Relaxed structures from a DFT study of Ge on Ga's site in free-standing monolayer GaS

They can include metastable forms and reference structures, such as a clean host or a free molecule. Learned potentials proposed many of the starting structures, and made any amorphous part.

A slab (Ga71GeS72, charge -1), relaxed in rev-vdW-DF2:
144
Lattice="21.6599 0 0 -10.83 18.7581 0 0 0 21" pbc="T T F"
S 0 2.243 8.062
S 3.6 2.1 8.183
S 7.217 2.082 8.191
S 10.83 2.083 8.194
S 14.442 2.082 8.193
S 18.06 2.101 8.183
S -1.814 5.249 8.182
S 1.814 5.25 8.182
S 5.416 5.218 8.183
S 9.026 5.21 8.193
S 12.634 5.21 8.193
S 16.244 5.218 8.184
S 7.222 8.341 8.198
S 10.83 8.34 8.205
S 14.438 8.341 8.197
S -3.615 8.358 8.185
S 0 8.359 8.188
S 3.615 8.358 8.185
S -5.421 11.471 8.211
S -1.807 11.476 8.197
S 1.807 11.476 8.197
S 5.421 11.471 8.211
S 9.024 11.468 8.225
S 12.636 11.468 8.225
S -7.221 14.585 8.193
S -3.614 14.595 8.211
S 0 14.595 8.197
S 3.614 14.595 8.212
S 7.219 14.585 8.193
S -9.016 17.705 8.198
S -5.411 17.708 8.203
S -1.804 17.717 8.196
S 1.805 17.717 8.197
S 5.411 17.708 8.203
S 9.016 17.706 8.199
S 10.83 14.59 8.268
Ga 0.001 0.205 9.18
Ga 3.599 0.011 9.271
Ga 10.83 -0.002 9.288
Ga 18.06 0.011 9.271
Ga 5.402 3.128 9.276
Ga 9.02 3.123 9.283
Ga 12.64 3.123 9.283
Ga 16.258 3.128 9.277
Ga -1.798 3.166 9.306
Ga 1.797 3.166 9.304
Ga -3.612 6.271 9.279
Ga 0 6.269 9.285
Ga 3.613 6.272 9.279
Ga 7.215 6.251 9.282
Ga 10.83 6.251 9.287
Ga 14.445 6.251 9.282
Ga -5.415 9.384 9.289
Ga -1.806 9.388 9.283
Ga 1.806 9.388 9.283
Ga 5.415 9.384 9.289
Ga 9.022 9.38 9.299
Ga 12.638 9.38 9.299
Ga -7.22 12.529 9.308
Ga -3.612 12.511 9.295
Ga 0 12.513 9.289
Ga 3.612 12.511 9.296
Ga 7.22 12.528 9.309
Ga 10.83 12.502 9.33
Ga -5.439 15.624 9.3
Ga -1.806 15.636 9.291
Ga 1.805 15.636 9.292
Ga 5.439 15.624 9.301
Ga -3.616 18.755 9.289
Ga 3.616 18.755 9.29
Ga -9.034 15.647 9.359
Ga 9.032 15.646 9.356
Ge 10.83 17.65 11.234
Ga 3.588 0.011 11.726
Ga 18.071 0.011 11.726
Ga 5.387 3.12 11.735
Ga 9.017 3.119 11.742
Ga 12.643 3.119 11.742
Ga 16.272 3.121 11.735
Ga 0 6.248 11.747
Ga 7.21 6.242 11.741
Ga 10.83 6.244 11.746
Ga 14.45 6.242 11.741
Ga -3.596 6.251 11.735
Ga 3.596 6.251 11.735
Ga -5.405 9.366 11.746
Ga -1.804 9.379 11.744
Ga 1.804 9.379 11.744
Ga 5.405 9.367 11.746
Ga 0 12.508 11.749
Ga -1.801 15.634 11.749
Ga 1.801 15.634 11.75
Ga -3.62 18.753 11.748
Ga 0 18.756 11.748
Ga 3.621 18.753 11.749
Ga -1.699 3.078 11.775
Ga 1.698 3.078 11.774
Ga 9.018 9.366 11.758
Ga 12.642 9.366 11.758
Ga -7.201 12.495 11.774
Ga -3.606 12.503 11.754
Ga 3.606 12.503 11.755
Ga 7.201 12.495 11.775
Ga 10.83 12.478 11.786
Ga -8.957 15.553 11.817
Ga -5.422 15.619 11.767
Ga 5.423 15.619 11.769
Ga 8.96 15.554 11.814
S 3.593 2.089 12.815
S 7.209 2.084 12.828
S 10.83 2.084 12.833
S 14.45 2.085 12.828
S 18.066 2.089 12.815
S -1.812 5.224 12.817
S 1.812 5.224 12.816
S 5.407 5.207 12.826
S 9.021 5.203 12.832
S 12.638 5.204 12.833
S 16.253 5.207 12.826
S -3.605 8.336 12.836
S 0 8.346 12.831
S 3.605 8.336 12.836
S 7.211 8.322 12.84
S 10.83 8.323 12.843
S 14.449 8.322 12.84
S -5.396 11.439 12.847
S 5.396 11.439 12.848
S -1.8 11.463 12.84
S 1.8 11.463 12.84
S -3.595 14.589 12.843
S 0 14.591 12.843
S 3.596 14.589 12.844
S -9.027 17.707 12.806
S -5.426 17.716 12.831
S -1.806 17.718 12.84
S 1.806 17.718 12.84
S 5.426 17.716 12.833
S 9.027 17.708 12.805
S 0 2.073 12.853
S 9.01 11.437 12.861
S 12.65 11.438 12.86
S -7.144 14.525 12.938
S 7.146 14.526 12.938
S 10.83 14.544 12.877
